Relaxed structures: amorphous Al0.8Ho0.2O1.5 on GaN

The learned potential PET-MAD made the insulator by melting and quenching. DFT then relaxed each cell, the stacks only partly.

A cell of the glass alone (Al37Ho9O69), relaxed in r2SCAN:
115
Lattice="11.3972 0.104 -0.1647 0.104 11.1213 -0.1852 -0.1647 -0.1852 11.316" pbc="T T T"
O 2.442 10.369 -0.202
Al 5.948 1.968 0.115
Ho 10.229 8.883 0.055
O 9.469 10.761 0.282
O 5.37 7.76 0.414
O 6.67 10.236 0.458
Al 3.068 2.471 0.72
Ho 8.311 3.745 0.67
Al 1.379 6.383 0.779
O 10.542 3.07 0.91
O 7.409 5.792 1.012
O 3.1 6.695 1.114
O 0.603 7.875 1.131
Al 8.023 0.356 1.317
Al 5.588 9.281 1.429
Al 2.637 10.685 1.439
O 3.815 3.769 1.706
Al 6.147 6.72 1.706
O 2.583 1.312 1.941
O 5.805 1.665 1.872
O 8.54 1.926 2.183
O 1.339 5.296 2.163
O 4.21 10.03 2.234
Al 3.366 5.39 2.309
O 10.185 8.899 2.438
O 6.505 8.237 2.548
Al 10.136 2.597 2.562
O 1.421 10.255 2.604
Al 0.562 8.745 2.719
Al 4.919 2.868 2.764
O 5.102 5.859 2.833
O 8.012 10.755 2.817
O 9.555 4.016 3.395
O 11.132 1.67 3.638
O 6.33 3.622 3.564
Al 9.149 9.675 3.607
Al 1.222 5.933 3.807
O 1.34 7.688 3.905
Ho 7.167 1.53 3.963
Ho 1.912 1.21 4.126
O 3.839 2.496 4.076
O 2.907 5.381 4.101
Al 4.353 10.146 4.05
Al 5.901 5.14 4.327
Al 6.472 8.096 4.295
O 5.461 0.174 4.71
O 4.844 8.587 4.68
O 8.124 8.661 4.714
O 10.398 10.342 4.731
Al 10.063 4.497 4.944
O 6.898 6.473 4.857
Al 3.32 3.899 5.007
O 0.066 5.478 4.991
O 2.875 10.503 4.955
Al 10.51 0.986 5.156
O 8.798 1.378 5.379
O 1.823 3.189 5.402
O 4.873 4.457 5.68
Ho 2.719 8.159 5.705
Al 8.538 7.291 5.855
O 9.297 5.697 6.007
O 0.672 1.036 6.258
O 6.409 2.075 6.294
O 10.506 3.375 6.26
Al 5.325 0.656 6.411
Al 11.158 6.455 6.399
O 10.184 7.999 6.365
Al 10.691 9.715 6.405
Al 0.773 2.784 6.708
O 1.029 9.519 6.812
O 1.466 6.86 6.854
Al 8.149 0.946 6.972
Al 5.832 3.596 6.953
Al 2.369 10.796 6.962
O 6.819 10.836 6.958
O 3.754 0.96 7.128
O 7.044 4.809 7.288
O 4.767 7.007 7.334
O 7.49 7.715 7.264
O 9.598 10.859 7.258
O 3.486 9.394 7.361
Al 6.328 6.382 7.722
Al 7.166 9.375 7.865
O 11.045 5.746 8.047
O 1.574 3.477 8.128
Ho 9.15 4.136 8.116
O 8.427 2.066 8.299
O 4.934 3.389 8.437
Al 4.314 8.314 8.403
O 1.84 0.298 8.786
Ho 1.149 7.559 8.879
Ho 3.095 2.1 8.969
O 5.84 8.939 9.055
Al 0.612 4.519 9.23
O 8.137 9.805 9.243
O 10.783 3.455 9.495
O 6.285 5.964 9.495
O 3.203 7.726 9.638
Ho 9.168 0.48 9.719
Al 5.341 4.41 9.826
O 0.003 9.187 9.767
Al 1.094 10.643 9.949
O 8.657 4.806 10.21
O 11.197 0.847 10.41
O 3.919 5.076 10.449
O 1.031 5.82 10.393
Al 7.026 9.093 10.402
Al 7.623 6.103 10.655
O 8.103 7.756 10.845
O 4.124 1.656 10.884
O 1.698 2.795 10.912
Al 3.825 6.711 10.916
Al -0.01 2.414 11.008
O 6.174 3.459 11.033
O 7.447 1.246 11.142

A cell of the glass alone (Al37Ho9O69), relaxed in r2SCAN:
115
Lattice="11.0711 0.084 -0.2628 0.084 11.0016 -0.2669 -0.2628 -0.2669 11.3509" pbc="T T T"
O 10.841 3.401 -0.088
O 0.807 7.835 -0.08
Al 5.007 9.551 -0.121
O 9.214 6.634 0.021
Al 7.538 5.735 0.129
O 6.674 9.906 0.232
O 4.981 2.042 0.415
Al 2.543 5.375 0.441
O 6.16 6.79 0.515
Al 3.209 2.199 0.931
O 3.917 8.782 0.972
O 10.4 1.048 1.248
O 2.368 0.684 1.303
O 7.528 1.534 1.353
O 2.884 3.941 1.421
O 0.913 9.782 1.546
Al 10.794 3.078 1.598
Al 9.721 6.058 1.597
Al 0.99 8.033 1.738
O 8.17 5.271 1.839
O 1.926 6.397 1.839
Al 6.968 10.232 1.917
Al 5.82 1.951 1.983
O 10.882 4.85 2.101
O 10.458 7.511 2.216
Ho 5.02 7.457 2.399
O 5.523 0.252 2.591
Al 1.093 0.403 2.558
Al 9.237 1.035 2.578
O 4.008 2.204 2.762
O 9.318 2.846 2.802
O 6.839 8.702 2.83
O 8.438 10.619 2.799
O 0.967 2.317 2.946
Al 7.969 3.988 3.041
O 6.409 3.208 3.124
Al 3.595 3.933 3.119
O 4.761 5.348 3.125
Al 1.14 5.514 3.244
Al 4.112 0.614 3.582
O 1.437 8.291 3.567
O 10.742 0.614 3.795
O 2.463 -0.045 3.892
Al 10.927 7.91 3.893
O 2.193 4.457 4.079
Al 8.025 9.161 4.102
O 4.286 8.693 4.175
Al 2.652 9.261 4.299
Al 5.684 4.531 4.447
O 7.518 4.91 4.527
Al 0.355 2.144 4.598
O 9.703 8.831 4.631
O 0.282 6.203 4.681
O 4.327 3.574 5.001
O 4.682 0.437 5.218
O 7.345 7.934 5.361
O 7.697 10.39 5.357
O 10.19 2.434 5.545
O 1.754 2.442 5.737
Al 7.268 6.229 5.692
Ho 9.543 0.325 5.833
Al 2.853 4.105 5.788
Ho 5.652 9.654 5.841
O 5.566 5.813 5.87
O 2.058 9.631 5.937
O 2.689 5.929 6.217
Ho 2.904 0.583 6.383
Al 0.879 6.015 6.378
O 0.347 4.459 6.946
O 8.536 6.141 6.871
Al 4.258 6.518 6.888
Ho 9.151 8.395 6.906
O 0.282 7.513 7.028
O 10.621 10.076 7.03
O 4.547 8.218 7.129
Ho 9.331 3.548 7.201
Al 1.071 9.074 7.331
O 8.606 1.472 7.461
Al 1.234 2.938 7.478
O 4.462 10.754 7.615
O 2.782 3.778 7.651
O 7.369 4.179 8.034
O 1.908 1.247 8.153
O 7.58 9.863 8.194
O 4.257 5.964 8.55
Al 3.949 9.237 8.514
Al 8.268 5.765 8.609
Al 7.82 0.591 8.702
O 2.18 9.02 8.69
O 0.046 2.655 8.855
O 9.07 7.474 8.977
O 9.674 4.848 9.083
Al 6.359 3.503 9.24
Al 3.264 4.626 9.231
O 6.494 1.651 9.428
O 4.65 3.5 9.409
Ho 4.158 1.346 9.583
Al 0.984 1.339 9.668
O 6.867 6.173 9.686
O 5.041 8.242 9.779
Ho 7.34 8.583 9.9
Al -0.102 3.951 10.12
O 1.524 4.668 10.196
Al 5.04 6.468 10.167
O 3.84 10.335 10.176
O 8.603 0.837 10.307
O 0.244 -0.058 10.393
Al 9.958 7.631 10.52
O 2.321 1.982 10.588
O 7.165 3.698 10.878
O 3.667 5.603 10.881
O 9.273 9.246 10.866
Ho 1.859 9.595 11.029
Al 9.858 -0.121 11.095
Al 7.379 1.896 11.077

A cell of the glass alone (Al37Ho9O69), relaxed in r2SCAN:
115
Lattice="10.851 -0.1113 -0.1221 -0.1113 11.4153 0.0661 -0.1221 0.0661 11.5346" pbc="T T T"
O 1.871 6.112 0.163
O 10.154 0.646 0.301
Al 2.191 3.192 0.294
O 9.472 5.122 0.405
O 2.127 1.411 0.565
O 3.487 8.111 0.771
O 5.045 3.688 0.975
Ho 7.099 8.69 1.179
Al 3.661 9.805 1.17
O 8.397 10.472 1.296
Ho 6.983 2.817 1.467
Al 2.436 6.941 1.627
O 2.446 3.828 1.87
O 8.371 7.164 1.898
O 5.144 10.365 1.862
Al 9.89 0.047 1.981
Al 8.81 5.496 1.998
O 2.248 10.441 2.086
Al 2.218 0.841 2.296
Al 4.021 4.346 2.308
O 1.059 7.657 2.284
O 3.811 6.161 2.547
O 7.411 4.583 2.574
O 0.623 1.408 2.754
O 10.583 10.085 2.809
O 6.389 1.326 2.878
O 9.998 4.293 2.93
O 8.989 1.39 2.979
Al 1.243 9.194 3.009
Al 5.099 0.135 3.074
O 6.035 8.155 3.221
O 3.626 1.071 3.337
Al 10.396 2.483 3.293
Al 4.476 7.414 3.682
O 4.82 3.917 3.78
O 3.191 8.554 3.942
Al 7.606 0.596 4.004
O 8.211 10.301 4.096
Al 6.714 9.341 4.343
Al 9.997 9.936 4.495
O 5.82 10.823 4.52
Ho 6.488 5.077 4.559
Al 10.109 4.718 4.654
O 0.86 8.991 4.783
O 10.752 3.054 4.976
O 0.42 6 5.249
O 4.959 6.635 5.248
O 10.652 -0.059 5.252
Ho 4.428 2.559 5.417
O 8.551 4.76 5.424
O 7.448 1.381 5.579
O 9.517 8.569 5.623
Al 2.615 8.941 5.586
Al 0.135 7.644 5.883
O 6.869 8.463 5.887
O 6.097 3.724 6.156
O 2.456 10.546 6.324
O 4.221 9.031 6.472
Al 5.379 7.772 6.553
Al 0.94 11.305 6.592
O 4.964 0.757 6.656
Al 0.306 2.506 6.676
O 1.816 7.748 6.7
O 1.675 1.496 6.844
Ho 8.025 3.089 6.77
Al 8.285 8.983 6.783
Al 6.693 0.38 6.949
O 3.252 3.671 6.866
Ho 1.908 5.35 6.918
O 8.039 10.697 7.051
O 9.749 1.725 7.284
Al 4.042 10.662 7.257
O 10.499 6.968 7.436
O 0.557 3.868 7.815
Al 9.38 0.159 7.891
O -0.048 10.606 7.941
O 5.689 7.468 8.236
O 7.274 1.419 8.322
O 5.69 10.306 8.315
Al 1.186 7.72 8.461
O 8.234 8.425 8.459
Ho 2.903 2.294 8.565
O 3.417 0.07 8.702
O 2.065 6.22 8.839
Al 9.425 6.991 8.852
O 7.891 5.975 9.243
O 2.457 8.759 9.243
Al 6.641 9.003 9.272
O 8.924 3.256 9.392
Al -0.094 3.424 9.444
Al 10.57 9.885 9.473
O 0.823 1.87 9.571
Al 6.245 6.451 9.562
O 5.337 2.416 9.732
O 10.226 5.502 9.679
O -0.172 8.27 9.698
O 9.243 11.037 9.675
Al 7.249 2.465 9.81
Al 2.57 10.352 9.895
O 4.913 5.468 10.041
Ho 5.492 0.204 10.051
O 3.113 3.509 10.446
Al 8.577 4.773 10.358
Ho 3.348 7 10.351
O 6.981 10.19 10.598
O 0.995 10.71 10.572
Al 4.864 3.842 10.72
O 6.244 7.825 10.663
O 7.037 3.953 10.875
Al 0.669 0.932 11.052
O 3.76 10.576 11.117
O 7.323 1.321 11.17
O 0.497 3.773 11.152
Al 8.312 11.312 11.232
Al 0.176 5.487 11.377

A cell of the glass alone (Al37Ho9O69), relaxed in r2SCAN:
115
Lattice="11.1992 0.1254 -0.1019 0.1254 11.1562 -0.2081 -0.1019 -0.2081 11.4931" pbc="T T T"
Al 6.747 7.503 -0.091
Al 8.991 5.225 -0.04
Al 6.72 3.162 0.117
Al 1.975 3.584 0.105
Ho 9.872 8.371 0.175
O 7.191 0.111 0.448
Al 3.476 10.516 0.412
O 2.7 5.176 0.464
O 5.223 6.747 0.645
O 1.882 11.071 0.619
Al 4.461 5.097 0.659
O 0.809 7.516 0.717
O 10.712 1.493 0.806
Al 1.286 9.205 0.774
O 7.879 4.315 0.886
Al 0.915 5.831 0.983
O 4.992 11.059 0.995
O 10.022 6.096 1.051
O 7.837 8.205 1.111
O 3.097 8.909 1.101
Ho 9.076 0.344 1.606
O 2.071 2.611 1.575
O 10.941 9.916 1.606
O 6.584 2.457 1.744
Al 1.009 1.148 1.817
Al 4.314 7.84 1.815
Al 5.628 1.072 2.275
O 4.376 4.302 2.3
O 5.583 8.761 2.497
Al 7.552 4.002 2.667
Al 3.289 3.042 2.821
O 0.833 5.577 2.761
Al 10.275 5.815 2.817
O 4.158 1.575 3.127
O 6.6 5.541 3.069
O 3.857 6.744 3.11
Ho 7.491 7.52 3.126
O 9.259 4.477 3.302
O 6.487 0.18 3.528
O 1.202 0.452 3.454
O 9.644 7.348 3.46
Al 0.137 10.235 3.478
Al 4.928 5.393 3.589
O 9.695 0.298 3.719
O 0.821 8.585 3.82
Al 5.756 9.865 3.822
O 7.456 3.048 4.133
Ho 1.954 6.854 4.315
O 2.65 3.326 4.402
O 6.793 8.79 4.742
Al 10.506 8.15 4.848
O 4.418 10.381 4.803
Ho 2.861 1.066 4.995
Al 8.97 3.759 5.04
Ho 6.731 1.495 5.334
O 4.702 4.939 5.264
O 10.685 9.937 5.276
Al 9.504 0.496 5.506
O 7.989 5.126 5.737
O 0.209 6.719 5.672
O 10.638 3.949 5.766
O 8.109 10.899 5.841
Al 3.188 4.032 5.934
O 3.175 7.97 5.909
O 9.025 7.985 5.945
O 4.681 1.893 6.013
O 8.772 2.157 6.06
Al 7.748 9.218 6.175
Al 3.655 9.598 6.172
O 2.271 10.652 6.24
O 11.053 1.017 6.301
O 2.321 5.549 6.34
Al 8.828 6.369 6.604
Al 0.602 10.454 6.622
Al 0.148 2.578 6.834
O 1.965 2.626 6.806
Ho 6.056 5.198 7.055
Al 0.625 5.763 7.171
Al 3.054 6.927 7.309
Al 4.917 2.469 7.629
O 6.538 3.079 7.595
O 6.991 8.823 7.626
O 3.95 3.96 7.691
O 10.143 5.924 7.662
O 4.441 9.694 7.766
O 7.686 6.244 8.011
O 4.697 6.898 8.006
O 1.503 7.214 8.171
O 0.229 9.812 8.174
Ho 8.559 2.573 8.43
O 10.778 2.612 8.469
Al 2.48 3.134 8.473
O 1.192 4.534 8.472
Al 5.596 8.405 8.471
O 3.893 1.539 8.664
O 8.983 0.595 8.98
Al 4.415 -0.062 9.061
Al 9.064 6.24 9.116
Al 0.408 8.285 9.082
O 6.107 -0.073 9.618
Al 0.054 3.833 9.644
O 10.148 7.565 9.604
O 9.481 4.536 9.813
O 1.839 2.634 10.048
Ho 10.833 0.135 10.11
Al 7.788 0.3 10.265
O 5.964 8.527 10.319
O 3.968 10.329 10.296
O 7.575 2.136 10.418
O 0.714 9.202 10.558
O 7.963 6.346 10.653
O 9.322 10.31 10.851
Al 5.806 10.271 10.994
O 5.174 3.782 11.132
O 0.33 4.212 11.396

A cell of the glass alone (Al37Ho9O69), relaxed in r2SCAN:
115
Lattice="11.0545 0.0667 -0.0738 0.0667 11.1471 -0.0907 -0.0738 -0.0907 11.0889" pbc="T T T"
O 9.732 4.118 -0.082
Al 6.702 9.437 -0.12
O 7.88 10.739 0.053
Al 10.983 8.086 0.583
O 3.22 8.365 0.878
O 4.553 2.214 1.038
Al 6.43 6.747 1.142
O 9.498 8.873 1.085
Al 9.417 10.716 1.128
O 3.156 5.58 1.219
O 8.021 6.149 1.244
O 6.733 8.528 1.371
O 8.22 2.331 1.506
Al 6.337 2.522 1.463
O 3.808 10.616 1.536
O 1.886 2.329 1.728
Al 3.803 7.061 1.853
O 0.818 8.094 2.147
Al 4.443 0.889 2.178
O 10.532 0.318 2.265
Al 8.241 8.576 2.301
Ho 3.316 3.795 2.542
O 5.361 6.459 2.515
O 6.162 0.827 2.567
Al 0.675 1.51 2.601
Al 9.042 5.83 2.581
Ho 2.277 9.654 2.632
O 10.754 5.846 2.812
O 5.806 3.368 2.939
O 8.422 10.207 2.948
Al 8.93 2.777 3.085
Al 1.126 6.811 3.344
O 2.99 7.686 3.417
O 10.697 2.703 3.455
O 8.495 4.437 3.513
O 8.45 7.328 3.524
O 3.75 1.678 3.601
Al 7.296 0.255 3.777
O 1.401 0.374 3.838
O 2.037 5.229 3.949
Ho 6.251 5.125 4.125
O 8.472 1.494 4.203
Al 5.134 2.513 4.614
O 4.162 4.018 4.629
O 3.617 10.139 4.582
Ho 10.293 0.277 4.691
Ho 0.09 4.505 4.734
Al 2.858 0.68 4.891
O 0.487 7.53 4.851
Al 3.824 8.169 4.932
O 6.811 11.092 5.317
O 4.396 6.498 5.412
O 5.462 8.71 5.358
Ho 9.279 7.654 5.493
O 6.496 3.19 5.573
Al 3.18 5.173 5.591
Al 5.178 10.487 5.697
O 4.527 1.154 5.779
O 10.197 9.66 5.86
O 9.849 5.699 6.037
O 6.8 5.797 6.112
O 1.935 1.196 6.285
Al 5.96 7.324 6.377
Al 1.255 7.429 6.413
O 2.778 8.325 6.42
O 1.578 5.727 6.452
O 0.209 3.377 6.64
O 9.981 1.183 6.656
O 7.579 8.18 6.834
Ho 7.809 1.658 7.002
O 3.244 4.221 7.117
Al 6.754 4.312 7.123
Al 9.951 4.462 7.281
Al 0.587 1.66 7.373
O 8.412 3.714 7.365
O 4.604 10.208 7.448
Ho 3.675 2.206 7.538
Al 10.694 9.822 7.529
Al 1.628 4.545 7.934
O 5.085 7.528 7.944
O 0.437 8.093 7.851
Al 3.738 8.69 7.87
O 5.923 2.889 8.029
Al 7.676 9.196 8.205
O 0.597 11.049 8.33
O 7.004 10.876 8.472
O 1.675 2.567 8.566
O 10.987 4.915 8.599
O 9.252 9.887 8.557
O 6.416 5.227 8.745
Al 5.272 11.001 8.912
O 2.269 6.066 9.158
O 4.223 1.194 9.347
Al 5.983 6.833 9.301
O 2.821 8.754 9.335
O 8.442 1.799 9.44
Al 1.304 7.594 9.472
Al 5.685 3.776 9.566
O 7.106 8.254 9.608
Al 8.618 0.11 9.758
O 4.006 3.934 9.991
Al 0.63 10.644 10.065
O 5.09 9.935 10.327
Al 11.005 4.862 10.379
O 0.529 8.935 10.461
Al 2.872 5.148 10.569
Ho 2.641 2.116 10.666
O 0.168 6.551 10.733
O 2.155 11.066 10.75
O 10.107 0.117 10.797
O 1.5 4.061 10.808
Al 8.41 2.896 10.853
O 5.31 6.579 10.863
Al 3.375 9.69 10.928
O 6.643 3.287 10.965

A cell of the glass alone (Al37Ho9O69), relaxed in r2SCAN:
115
Lattice="11.5297 0.1621 -0.1021 0.1621 11.2842 0.0107 -0.1021 0.0107 11.1195" pbc="T T T"
O 5.92 0.169 -0.033
Al 10.037 2.97 -0.022
O 10.399 10.119 0.011
O 11.021 1.394 0.176
Al 0.833 4.933 0.184
O 8.707 4.143 0.283
O 1.721 8.091 0.261
Al 9.398 8.468 0.319
O 4.783 8.916 0.345
O 8.255 0.68 0.817
Al 9.979 0.213 0.936
Al 7.326 10.556 0.891
O 8.338 7.201 1.018
O 1.925 11.072 1.048
O 3.561 2.081 1.103
O 11.377 6.146 1.074
O 4.384 5.807 1.227
Ho 6.152 7.402 1.278
O 1.696 4.173 1.51
Al 0.509 7.578 1.514
Ho 9.345 5.546 1.823
Ho 3.112 9.114 1.783
Al 2.586 0.982 2.012
O 10.485 3.211 2.026
O 10.537 8.536 1.97
Ho 3.862 3.979 2.22
O 7.308 9.56 2.29
O 10.272 0.296 2.662
Al 0.641 3.536 2.763
O 3.716 11.076 2.843
O 1.562 7.807 2.929
O 4.782 8.171 2.868
O 1.499 1.95 3.099
Al 9.881 1.95 3.182
O 5.306 2.748 3.369
O 8.153 5.489 3.524
Ho 10.898 9.704 3.837
O 8.291 2.024 3.87
Al 6.561 1.77 3.985
Al 7.354 9.862 4.006
O 0.391 4.588 4.14
O 6.298 11.316 4.09
O 3.259 4.505 4.175
Al 4.549 11.254 4.331
Al 0.869 1.318 4.646
O 10.795 2.198 4.64
Ho 1.98 6.241 4.558
Al 4.823 8.292 4.561
O 1.163 10.856 4.648
O 8.895 10.105 4.765
O 6.559 8.556 5.021
Al 7.739 5.223 5.127
O 4.002 9.768 5.129
O 3.985 7.001 5.302
O 3.836 1.2 5.389
Ho 4.617 3.341 5.458
O 6.048 5.093 5.519
Al 2.306 9.941 5.647
Al 8.342 2.238 5.734
O 6.593 2.293 5.683
O 1.662 8.367 5.66
O 1.486 2.209 6.022
O 8.841 3.972 6.022
Ho 11.364 3.932 6.073
O 10.68 9.072 6.099
Al 4.907 6.058 6.402
O 8.194 6.456 6.404
O 0.696 6.078 6.474
O 8.903 0.83 6.612
Al 7.202 7.906 6.579
Al 9.363 10.219 6.6
Al 0.421 7.848 6.73
Al 2.785 1.339 6.784
O 3.847 4.906 7.083
O 2.415 10.967 7.126
O 5.678 7.327 7.386
O 7.993 9.23 7.405
Al 8.78 5.135 7.541
O 10.779 2.233 7.922
O 3.647 2.349 7.893
O 10.446 5.218 7.882
O 1.303 4.03 8.115
Al 3.085 3.98 8.306
Al 0.462 5.771 8.336
O 10.056 10.578 8.324
Al 9.41 1.088 8.356
O 0.697 7.687 8.464
O 7.627 4.593 8.608
Al 4.679 8.037 8.679
O 3.054 8.772 8.679
Al 2.448 10.394 8.782
O 7.533 0.33 8.948
O 5.778 9.382 9.026
Al 7.526 9.886 9.014
Al 0.415 2.782 9.088
Al 10.886 9.524 9.528
O 3.859 6.795 9.63
O 0.914 10.347 9.628
O 3.7 11.168 9.713
O 1.596 1.692 9.774
O 8.976 2.099 9.826
Al 2.094 7.506 9.755
O 3.719 4.095 9.943
O 1.364 5.831 9.924
O 10.121 8.004 9.958
Ho 4.185 1.948 10.245
Al 7.236 4.334 10.25
Al 7.397 1.391 10.357
O 6.305 2.773 10.414
O 11.286 3.881 10.369
Al 4.977 10.215 10.37
Al 4.493 5.513 10.636
O 6.222 5.702 10.718
Al 0.848 0.448 10.767
O 7.783 9.423 10.753
